Relaxed structures from a DFT study of a vacancy of Se next to interstitial H in WSe2 (P63/mmc); 2H polytype, at the measured lattice

They can include metastable forms, forms that only their symmetry keeps from distorting, and reference structures, such as a clean host or a free molecule. Many lattices were held, and may come from another functional. Learned potentials proposed many of the starting structures, and made any amorphous part.

A supercell with the defect (1 H, 47 Se and 24 W atoms, charge +1), relaxed in r2SCAN:
72
Lattice="-9.846 5.6846 0 -9.846 -5.6846 0 3.282 0 12.96" pbc="T T T"
Se -8.198 -4.737 1.565
Se -13.118 -1.895 1.563
Se -9.831 -1.893 1.569
Se -6.565 -1.893 1.567
Se -3.277 -1.895 1.562
Se -14.763 0.947 1.563
Se -11.478 0.943 1.565
Se -8.198 0.938 1.568
Se -4.916 0.945 1.564
Se -1.632 0.947 1.563
Se -9.837 3.785 1.563
Se -6.558 3.784 1.563
W -9.836 -3.79 3.231
W -6.555 -3.791 3.23
W -14.76 -0.949 3.227
W -11.476 -0.949 3.231
W -8.196 -0.948 3.241
W -4.915 -0.949 3.229
W -1.631 -0.949 3.226
W -13.118 1.893 3.227
W -9.836 1.892 3.232
W -6.556 1.892 3.231
W -3.271 1.894 3.228
W -8.195 4.735 3.228
Se -8.196 -4.741 4.896
Se -13.12 -1.896 4.894
Se -9.841 -1.898 4.902
Se -6.554 -1.9 4.898
Se -3.271 -1.897 4.891
Se -14.76 0.945 4.894
Se -11.479 0.945 4.897
Se -8.197 0.949 4.902
Se -4.913 0.948 4.892
Se -1.632 0.944 4.895
Se -9.837 3.79 4.895
Se -6.554 3.788 4.895
Se -4.929 -0.944 7.94
Se -6.579 -3.772 8.048
Se -8.2 -0.962 8.048
Se -9.855 -3.789 8.076
Se -1.659 -0.965 8.058
Se -14.775 -0.94 8.082
Se -11.494 -0.94 8.087
Se -13.12 1.92 8.058
Se -9.85 1.897 8.086
Se -6.546 1.898 8.054
Se -3.309 1.898 8.054
Se -8.212 4.735 8.085
W -8.204 -4.727 9.744
W -13.139 -1.901 9.747
W -9.841 -1.89 9.745
W -6.506 -1.857 9.672
W -3.363 -1.85 9.684
W -8.174 0.927 9.724
W -4.93 0.87 9.678
W -1.675 0.935 9.724
W -14.777 0.989 9.724
W -9.864 3.791 9.75
W -6.565 3.78 9.748
W -11.5 0.961 9.752
H -4.943 -0.944 10.616
Se -9.866 -3.796 11.398
Se -6.541 -3.72 11.384
Se -8.136 -0.956 11.385
Se -14.774 -0.92 11.4
Se -11.491 -0.944 11.411
Se -1.723 -0.948 11.383
Se -6.523 1.833 11.386
Se -3.328 1.836 11.382
Se -9.827 1.884 11.402
Se -13.17 1.969 11.386
Se -8.207 4.739 11.41

A supercell with the defect (1 H, 47 Se and 24 W atoms, charge +1), relaxed in HSE06:
72
Lattice="-9.846 5.6846 0 -9.846 -5.6846 0 3.282 0 12.96" pbc="T T T"
Se -8.195 -4.735 1.579
Se -13.115 -1.894 1.577
Se -9.829 -1.891 1.582
Se -6.56 -1.892 1.582
Se -3.274 -1.894 1.576
Se -14.76 0.949 1.576
Se -11.475 0.945 1.579
Se -8.195 0.941 1.582
Se -4.913 0.947 1.578
Se -1.629 0.95 1.577
Se -9.834 3.788 1.576
Se -6.555 3.787 1.577
W -9.833 -3.787 3.233
W -6.553 -3.79 3.231
W -14.757 -0.948 3.228
W -11.473 -0.947 3.232
W -8.194 -0.946 3.241
W -4.912 -0.947 3.231
W -1.628 -0.947 3.228
W -13.116 1.895 3.228
W -9.834 1.895 3.232
W -6.553 1.894 3.231
W -3.269 1.896 3.23
W -8.193 4.738 3.23
Se -8.194 -4.739 4.884
Se -13.117 -1.895 4.883
Se -9.838 -1.895 4.89
Se -6.551 -1.897 4.886
Se -3.269 -1.896 4.88
Se -14.757 0.946 4.882
Se -11.477 0.948 4.885
Se -4.911 0.949 4.882
Se -1.629 0.946 4.883
Se -8.195 0.951 4.889
Se -9.835 3.791 4.883
Se -6.552 3.79 4.883
Se -4.932 -0.946 7.956
Se -9.859 -3.791 8.085
Se -6.582 -3.77 8.059
Se -8.2 -0.966 8.059
Se -1.663 -0.969 8.068
Se -14.777 -0.942 8.091
Se -11.497 -0.941 8.095
Se -13.122 1.92 8.068
Se -9.851 1.894 8.096
Se -6.547 1.896 8.066
Se -3.314 1.895 8.065
Se -8.214 4.733 8.094
W -8.208 -4.729 9.74
W -13.141 -1.903 9.743
W -9.844 -1.892 9.741
W -6.51 -1.859 9.674
W -3.364 -1.853 9.685
W -8.177 0.925 9.723
W -4.932 0.87 9.681
W -1.679 0.932 9.721
W -14.779 0.987 9.721
W -11.502 0.959 9.748
W -9.866 3.79 9.747
W -6.567 3.779 9.746
H -4.945 -0.946 10.622
Se -9.87 -3.798 11.382
Se -6.546 -3.727 11.369
Se -8.144 -0.958 11.371
Se -14.775 -0.922 11.385
Se -11.493 -0.946 11.395
Se -1.722 -0.949 11.37
Se -6.53 1.836 11.373
Se -3.328 1.838 11.369
Se -9.83 1.883 11.387
Se -13.172 1.962 11.372
Se -8.211 4.738 11.395

A supercell with the defect (1 H, 47 Se and 24 W atoms, charge +1), relaxed in PBEsol:
72
Lattice="-9.846 5.6846 0 -9.846 -5.6846 0 3.282 0 12.96" pbc="T T T"
Se -8.196 -4.735 1.562
Se -13.116 -1.895 1.56
Se -9.83 -1.893 1.569
Se -6.561 -1.893 1.567
Se -3.275 -1.894 1.558
Se -14.761 0.947 1.56
Se -11.475 0.943 1.562
Se -8.196 0.941 1.568
Se -4.915 0.945 1.562
Se -1.63 0.949 1.56
Se -9.835 3.786 1.56
Se -6.556 3.785 1.56
W -9.834 -3.789 3.233
W -6.553 -3.79 3.232
W -14.758 -0.948 3.227
W -11.474 -0.948 3.233
W -8.194 -0.947 3.243
W -4.912 -0.948 3.231
W -1.629 -0.948 3.226
W -13.116 1.895 3.227
W -9.834 1.893 3.232
W -6.553 1.894 3.232
W -3.27 1.895 3.229
W -8.193 4.738 3.228
Se -8.194 -4.74 4.901
Se -13.119 -1.896 4.899
Se -9.84 -1.896 4.907
Se -6.551 -1.898 4.904
Se -3.269 -1.897 4.895
Se -14.757 0.946 4.897
Se -11.478 0.947 4.901
Se -4.911 0.949 4.898
Se -1.63 0.945 4.899
Se -8.196 0.95 4.907
Se -9.836 3.791 4.897
Se -6.552 3.79 4.899
Se -4.931 -0.945 7.938
Se -6.583 -3.773 8.042
Se -8.202 -0.964 8.042
Se -6.548 1.898 8.049
Se -3.312 1.899 8.049
Se -9.858 -3.79 8.072
Se -1.66 -0.969 8.053
Se -14.776 -0.941 8.078
Se -11.496 -0.94 8.081
Se -13.12 1.919 8.054
Se -9.851 1.895 8.083
Se -8.214 4.732 8.08
W -8.207 -4.731 9.742
W -13.14 -1.901 9.746
W -9.845 -1.89 9.743
W -6.511 -1.86 9.672
W -3.362 -1.852 9.684
W -8.173 0.924 9.723
W -4.931 0.873 9.679
W -1.68 0.932 9.721
W -14.78 0.991 9.722
W -9.864 3.79 9.75
W -6.569 3.78 9.748
W -11.502 0.958 9.752
H -4.946 -0.944 10.608
Se -9.871 -3.799 11.398
Se -6.549 -3.726 11.387
Se -8.142 -0.96 11.387
Se -14.776 -0.917 11.402
Se -11.492 -0.946 11.414
Se -1.719 -0.949 11.385
Se -6.526 1.838 11.389
Se -3.328 1.84 11.384
Se -9.825 1.881 11.405
Se -13.169 1.965 11.388
Se -8.209 4.739 11.414

A supercell with the defect (1 H, 47 Se and 24 W atoms, charge +1), relaxed in RPBE:
72
Lattice="-9.846 5.6846 0 -9.846 -5.6846 0 3.282 0 12.96" pbc="T T T"
Se -8.197 -4.736 1.54
Se -13.116 -1.895 1.538
Se -9.83 -1.893 1.542
Se -6.564 -1.894 1.543
Se -3.276 -1.896 1.537
Se -14.763 0.946 1.538
Se -11.476 0.942 1.542
Se -8.197 0.936 1.54
Se -4.916 0.945 1.539
Se -1.63 0.947 1.539
Se -9.836 3.784 1.538
Se -6.557 3.784 1.539
W -9.834 -3.788 3.23
W -6.554 -3.791 3.229
W -11.474 -0.95 3.231
W -14.758 -0.95 3.226
W -8.196 -0.948 3.239
W -4.914 -0.949 3.228
W -1.629 -0.949 3.226
W -13.117 1.893 3.226
W -9.833 1.891 3.23
W -6.555 1.891 3.229
W -3.27 1.894 3.227
W -8.194 4.736 3.227
Se -8.196 -4.741 4.919
Se -13.119 -1.897 4.918
Se -9.839 -1.897 4.925
Se -6.553 -1.899 4.92
Se -3.271 -1.898 4.914
Se -14.759 0.944 4.917
Se -11.478 0.946 4.919
Se -8.197 0.949 4.925
Se -4.912 0.948 4.914
Se -1.63 0.944 4.917
Se -9.836 3.789 4.917
Se -6.554 3.788 4.917
Se -4.93 -0.943 7.919
Se -6.581 -3.772 8.026
Se -8.202 -0.961 8.025
Se -1.658 -0.966 8.036
Se -13.12 1.918 8.035
Se -6.548 1.9 8.032
Se -3.309 1.898 8.032
Se -9.857 -3.789 8.055
Se -14.775 -0.94 8.061
Se -11.495 -0.94 8.064
Se -9.85 1.897 8.065
Se -8.213 4.735 8.064
W -8.205 -4.728 9.745
W -13.14 -1.902 9.749
W -9.842 -1.888 9.746
W -6.508 -1.857 9.673
W -3.363 -1.851 9.684
W -8.173 0.926 9.726
W -4.931 0.872 9.68
W -1.679 0.933 9.726
W -14.778 0.991 9.726
W -11.502 0.961 9.753
W -9.865 3.792 9.753
W -6.568 3.78 9.751
H -4.944 -0.943 10.624
Se -9.87 -3.796 11.42
Se -6.544 -3.721 11.41
Se -8.137 -0.957 11.411
Se -14.775 -0.918 11.425
Se -11.491 -0.944 11.435
Se -1.725 -0.949 11.409
Se -6.523 1.835 11.413
Se -3.331 1.837 11.409
Se -9.826 1.883 11.426
Se -13.17 1.97 11.412
Se -8.209 4.741 11.436
